Relaxed structures: P63/mmc Mo2GaC(0001) on I4/mcm Ta2Si(101)

12 cells of Mo2GaC(0001) on 4 of Ta2Si(101), with [11-20] along [010]; the film is strained by +1.0% and +0.5% in the plane and −1.0% along its normal. The learned potential PET-MAD placed the film on the substrate, for up to three pairs of terminations. DFT then relaxed up to 6 Å on each side of the interface, with the rest of the substrate held and the rest of the film rigid, and the same atoms of each slab alone.

The interface (24 C, 24 Ga, 48 Mo, 24 Si and 48 Ta atoms), relaxed in r2SCAN+rVV10:
168
Lattice="-3.7641 4.8667 0 -12.5843 -9.7333 0 0 0 38.4" pbc="T T F"
Si -12.063 -9.296 7.644
Si -10.799 -4.429 7.644
Si -5.771 -4.429 7.644
Si -4.507 0.438 7.644
Ta -13.373 -5.163 7.724
Ta -8.345 -5.163 7.724
Ta -7.081 -0.296 7.724
Ta -2.052 -0.296 7.724
Ta -10.691 -7.062 8.283
Ta -9.427 -2.195 8.283
Ta -4.399 -2.196 8.283
Ta -3.135 2.671 8.283
Ta -13.274 -7.634 9.426
Ta -12.009 -2.767 9.426
Ta -6.981 -2.767 9.426
Ta -5.717 2.1 9.426
Si -11.918 -5.366 9.804
Si -10.654 -0.499 9.804
Si -5.626 -0.499 9.804
Si -4.362 4.367 9.804
Ta -14.461 -4.687 10.115
Ta -9.433 -4.687 10.115
Ta -8.169 0.18 10.115
Ta -3.141 0.18 10.115
Ta -10.693 -7.056 11.361
Ta -9.429 -2.189 11.361
Ta -4.401 -2.189 11.361
Ta -3.137 2.678 11.361
Si -13.2 -6.34 11.714
Si -11.936 -1.473 11.714
Si -6.908 -1.473 11.714
Si -5.644 3.393 11.714
Ta -13.145 -8.95 12.084
Ta -11.881 -4.083 12.084
Ta -6.853 -4.083 12.084
Ta -5.589 0.783 12.084
Ta -8.155 0.184 13.316
Ta -3.136 0.181 13.344
Ta -14.456 -4.714 13.376
Ta -9.434 -4.724 13.352
Si -8.172 -2.437 13.637
Si -14.431 -7.308 13.703
Si -13.181 -2.47 13.701
Si -6.884 2.442 13.676
Ta -11.919 -6.625 14.011
Ta -10.677 -1.769 14.005
Ta -5.653 -1.71 13.994
Ta -4.366 3.12 14.006
Ta -6.92 -4.088 15.204
Ta -11.928 -4.125 15.34
Ta -0.602 0.761 15.338
Ta -5.654 0.806 15.355
Si -9.437 -3.411 15.6
Si -4.446 -3.37 15.562
Si -3.152 1.485 15.609
Si -10.711 -8.265 15.674
Ta -8.083 -1.16 15.882
Ta -3.119 -1.107 15.936
Ta -14.359 -6.029 16.026
Ta -9.352 -6.034 15.98
Ta -10.651 -1.794 17.239
Ta -4.404 3.067 17.246
Ta -5.747 -1.798 17.34
Ta -11.921 -6.672 17.411
Si -9.352 0.452 17.448
Ta -8.063 -3.554 17.733
Si -10.506 -4.479 17.825
Si -15.653 -4.432 17.75
Ta -12.985 -3.676 17.755
Si -4.473 0.395 17.809
Ta -1.865 1.136 17.768
Ta -6.945 1.573 17.761
Mo -14.73 -5.869 19.721
Mo -10.596 -2.709 19.848
Mo -8.733 -5.092 19.872
Mo -7.496 -2.166 19.922
Mo -4.455 -1.783 19.932
Mo -9.442 0.253 19.889
Mo -5.244 3.527 19.876
Mo -12.861 -8.296 19.981
Mo -11.763 -5.397 19.957
Mo -6.277 0.583 20.027
Mo -3.35 1.064 19.995
Mo -13.692 -3.008 20.104
C -8.921 -3.31 21.03
C -5.875 -2.869 21.04
C -10.819 -0.894 20.989
C -3.597 2.867 20.996
C -13.156 -6.52 21.058
C -10.128 -6.08 21.132
C -15.017 -4.165 21.119
C -11.992 -3.673 21.149
C -7.791 -0.428 21.055
C -1.693 0.379 21.116
C -6.58 2.392 21.094
C -4.692 -0.092 21.202
Mo -7.29 -3.977 22.185
Mo -12.195 -1.92 22.248
Mo -9.194 -1.54 22.189
Mo -8.009 1.295 22.232
Mo -1.963 2.171 22.229
Mo -3.81 4.534 22.246
Mo -11.532 -7.171 22.303
Mo -13.396 -4.802 22.277
Mo -10.316 -4.36 22.272
Mo -6.13 -1.138 22.305
Mo -3.068 -0.719 22.285
Mo -4.966 1.737 22.265
Ga -12.887 -8.289 24.335
Ga -14.769 -5.856 24.335
Ga -11.731 -5.45 24.335
Ga -8.693 -5.045 24.335
Ga -13.613 -3.017 24.335
Ga -10.575 -2.611 24.335
Ga -7.536 -2.206 24.335
Ga -4.498 -1.8 24.335
Ga -9.418 0.228 24.335
Ga -6.38 0.633 24.335
Ga -3.342 1.039 24.335
Ga -5.224 3.472 24.335
Mo -11.486 -7.202 26.413
Mo -13.368 -4.769 26.413
Mo -10.329 -4.363 26.413
Mo -7.291 -3.957 26.413
Mo -12.211 -1.93 26.413
Mo -9.173 -1.524 26.413
Mo -6.135 -1.119 26.413
Mo -3.096 -0.713 26.413
Mo -8.017 1.315 26.413
Mo -4.978 1.72 26.413
Mo -1.94 2.126 26.413
Mo -3.822 4.559 26.413
C -13.127 -6.525 27.581
C -10.088 -6.119 27.581
C -15.009 -4.091 27.581
C -11.97 -3.686 27.581
C -8.932 -3.28 27.581
C -5.894 -2.875 27.581
C -10.814 -0.847 27.581
C -7.776 -0.441 27.581
C -4.737 -0.036 27.581
C -1.699 0.37 27.581
C -6.619 2.398 27.581
C -3.581 2.803 27.581
Mo -12.882 -8.281 28.73
Mo -14.764 -5.847 28.73
Mo -11.726 -5.442 28.73
Mo -8.687 -5.036 28.73
Mo -13.608 -3.008 28.73
Mo -10.569 -2.603 28.73
Mo -7.531 -2.197 28.73
Mo -4.492 -1.792 28.73
Mo -9.413 0.236 28.73
Mo -6.374 0.642 28.73
Mo -3.336 1.047 28.73
Mo -5.218 3.481 28.73
Ga -11.48 -7.202 30.807
Ga -13.362 -4.768 30.807
Ga -10.323 -4.363 30.807
Ga -7.285 -3.957 30.807
Ga -12.206 -1.93 30.807
Ga -9.167 -1.524 30.807
Ga -6.129 -1.118 30.807
Ga -3.09 -0.713 30.807
Ga -8.011 1.315 30.807
Ga -4.972 1.72 30.807
Ga -1.934 2.126 30.807
Ga -3.816 4.559 30.807

The strained slab of P63/mmc Mo2GaC(0001) alone (24 C, 24 Ga and 48 Mo atoms), relaxed in r2SCAN+rVV10:
96
Lattice="-3.7641 4.8667 0 -12.5843 -9.7333 0 0 0 24" pbc="T T F"
Mo -12.86 -8.321 6.606
Mo -14.742 -5.888 6.606
Mo -11.703 -5.482 6.606
Mo -8.665 -5.077 6.606
Mo -13.585 -3.049 6.606
Mo -10.547 -2.643 6.606
Mo -7.508 -2.238 6.606
Mo -4.47 -1.832 6.606
Mo -9.39 0.195 6.606
Mo -6.352 0.601 6.606
Mo -3.314 1.007 6.606
Mo -5.196 3.44 6.606
C -13.101 -6.564 7.687
C -10.063 -6.158 7.687
C -14.983 -4.13 7.687
C -11.945 -3.725 7.687
C -8.906 -3.319 7.687
C -5.868 -2.914 7.687
C -10.789 -0.886 7.687
C -7.75 -0.48 7.687
C -4.712 -0.075 7.687
C -1.673 0.331 7.687
C -6.594 2.358 7.687
C -3.555 2.764 7.687
Mo -11.461 -7.24 8.875
Mo -13.343 -4.806 8.875
Mo -10.305 -4.401 8.875
Mo -7.266 -3.995 8.875
Mo -12.187 -1.968 8.875
Mo -9.149 -1.562 8.875
Mo -6.11 -1.156 8.875
Mo -3.072 -0.751 8.875
Mo -7.992 1.277 8.875
Mo -4.954 1.682 8.875
Mo -1.915 2.088 8.875
Mo -3.797 4.521 8.875
Ga -12.86 -8.323 10.943
Ga -14.742 -5.89 10.943
Ga -11.704 -5.484 10.943
Ga -8.665 -5.079 10.943
Ga -13.586 -3.051 10.943
Ga -10.547 -2.645 10.943
Ga -7.509 -2.24 10.943
Ga -4.471 -1.834 10.943
Ga -9.391 0.194 10.943
Ga -6.353 0.599 10.943
Ga -3.314 1.005 10.943
Ga -5.196 3.438 10.943
Mo -11.459 -7.236 13.021
Mo -13.341 -4.803 13.021
Mo -10.302 -4.397 13.021
Mo -7.264 -3.991 13.021
Mo -12.184 -1.964 13.021
Mo -9.146 -1.558 13.021
Mo -6.107 -1.153 13.021
Mo -3.069 -0.747 13.021
Mo -7.99 1.281 13.021
Mo -4.951 1.686 13.021
Mo -1.913 2.092 13.021
Mo -3.795 4.525 13.021
C -13.1 -6.559 14.188
C -10.061 -6.153 14.188
C -14.982 -4.125 14.188
C -11.943 -3.72 14.188
C -8.905 -3.314 14.188
C -5.867 -2.909 14.188
C -10.787 -0.881 14.188
C -7.749 -0.475 14.188
C -4.71 -0.07 14.188
C -1.672 0.336 14.188
C -6.592 2.364 14.188
C -3.554 2.769 14.188
Mo -12.855 -8.315 15.338
Mo -14.737 -5.881 15.338
Mo -11.698 -5.476 15.338
Mo -8.66 -5.07 15.338
Mo -13.58 -3.042 15.338
Mo -10.542 -2.637 15.338
Mo -7.504 -2.231 15.338
Mo -4.465 -1.826 15.338
Mo -9.386 0.202 15.338
Mo -6.347 0.608 15.338
Mo -3.309 1.013 15.338
Mo -5.191 3.447 15.338
Ga -11.453 -7.236 17.415
Ga -13.335 -4.802 17.415
Ga -10.296 -4.397 17.415
Ga -7.258 -3.991 17.415
Ga -12.178 -1.964 17.415
Ga -9.14 -1.558 17.415
Ga -6.101 -1.152 17.415
Ga -3.063 -0.747 17.415
Ga -7.984 1.281 17.415
Ga -4.945 1.686 17.415
Ga -1.907 2.092 17.415
Ga -3.789 4.525 17.415
